Relaxed crystal structures

ZnMoN2 (P63/mmc), relaxed in r2SCAN:
{"group": "P6_3/mmc", "cell": {"a": 2.905, "c": 10.694}, "sites": [["Zn", "2a", 0, 0, 0], ["Mo", "2c", "1/3", "2/3", 0.25], ["N", "4f", "1/3", "2/3", 0.6294]]}

CdMoN2 (P63/mmc), relaxed in r2SCAN:
{"group": "P6_3/mmc", "cell": {"a": 2.971, "c": 11.778}, "sites": [["Cd", "2a", 0, 0, 0], ["Mo", "2c", "1/3", "2/3", 0.25], ["N", "4f", "1/3", "2/3", 0.6439]]}

CdWN2 (P63/mmc), relaxed in r2SCAN:
{"group": "P6_3/mmc", "cell": {"a": 2.964, "c": 11.909}, "sites": [["Cd", "2a", 0, 0, 0], ["W", "2c", "1/3", "2/3", 0.25], ["N", "4f", "1/3", "2/3", 0.6448]]}

HgWN2 (P63/mmc), relaxed in r2SCAN:
{"group": "P6_3/mmc", "cell": {"a": 2.949, "c": 13.792}, "sites": [["Hg", "2a", 0, 0, 0], ["W", "2c", "1/3", "2/3", 0.25], ["N", "4f", "1/3", "2/3", 0.665]]}

HgWN2 (P63/mmc), relaxed in r2SCAN:
{"group": "P6_3/mmc", "cell": {"a": 2.975, "c": 13.222}, "sites": [["Hg", "2a", 0, 0, 0], ["W", "2c", "1/3", "2/3", 0.25], ["N", "4e", 0, 0, 0.16]]}

CdWN2 (P63/mmc), relaxed in r2SCAN:
{"group": "P6_3/mmc", "cell": {"a": 2.964, "c": 13.275}, "sites": [["Cd", "2a", 0, 0, 0], ["W", "2c", "1/3", "2/3", 0.25], ["N", "4e", 0, 0, 0.1605]]}
